AgLu2AsSe2 (I-4m2)

AgLu2AsSe2 was built from AgIn2AsSe2 (I-4m2; itself a constructed crystal) by replacing In by Lu.

How was it computed?
Structure relaxed by r2SCAN in our DFT code. Relaxed separately: the hybrid HSE06 (VASP) and PBEsol (our DFT code).

Computing times, on virtual CPUs of a shared AMD EPYC server
Method | k-points | One run
r2SCAN (our DFT code) | 6×6×6 | 70 s on 1 CPU
r2SCAN (GPAW) | 6×6×6 | not given
PBEsol (our DFT code) | 6×6×6 | 39 s on 1 CPU
r2SCAN+SOC (our DFT code) | 6×6×6 | 95 s on 2 CPUs
MS0 (VASP) | 6×6×6 | not given
LC-ωPBE (VASP) | 4×4×4 | not given
HSE06 (VASP) | 4×4×4 | not given
One run is the wall time to compute the 6-atom cell from scratch, at fixed geometry with those k-points, plus any analysis of its bands, orbitals and charges, which differs between methods. Semilocal runs correct the energies, forces and stresses of HSE06 (VASP) for a coarse k-mesh, and a single run's time leaves them out.

The HSE06 k-mesh is coarse, which can put its gap about 0.1 eV off.

Where are the atoms?
The crystal is tetragonal (I-4m2). Its primitive cell in POSCAR format:
AgLu2AsSe2
1.0
0 -4.4674 0
-4.4674 0 0
2.2337 -2.2337 -8.9957
As Se Ag Lu
1 2 1 2
Direct
0.25 0.25 0.5
0.5814 0.9186 0.8372
0.9186 0.5814 0.1628
0 0 0
0.3373 0.6627 0.3255
0.6627 0.3373 0.6745

Lu has 2 As at 2.73 and 2 Se at 2.67 Å; Ag has 4 Se at 2.67 Å.

What does the calculation predict?
Band gap (eV): r2SCAN gives 1.57, HSE06 gives 2.17, PBEsol gives 1.15
Formation energy (eV/atom): r2SCAN gives −1.187, HSE06 gives −1.200, PBEsol gives −0.919
Volume per atom (Å³): r2SCAN gives 29.92, HSE06 gives 30.49, PBEsol gives 28.95
Bulk modulus (GPa): PBEsol gives 52
Harmonic-mean electron mass (m_e): r2SCAN gives 0.875, PBEsol gives 0.855
Harmonic-mean hole mass (m_e): r2SCAN gives 0.86, PBEsol gives 0.75

In r2SCAN the gap is indirect; the valence edge is mainly Se p and Ag d; the conduction edge is mainly Lu d. LC-ωPBE typically makes a semiconductor's gap 4.5 eV too wide. The hybrid LC-ωPBE in the program VASP disagrees on the band gap, giving 6.70 eV. Local-orbital optB88-vdW in the program CP2K disagrees on the bulk modulus, giving 31 GPa.

What is known of its stability?
At 0 K, r2SCAN finds no imaginary vibration at the zone centre, though PBEsol finds a vibration that is very soft or unstable.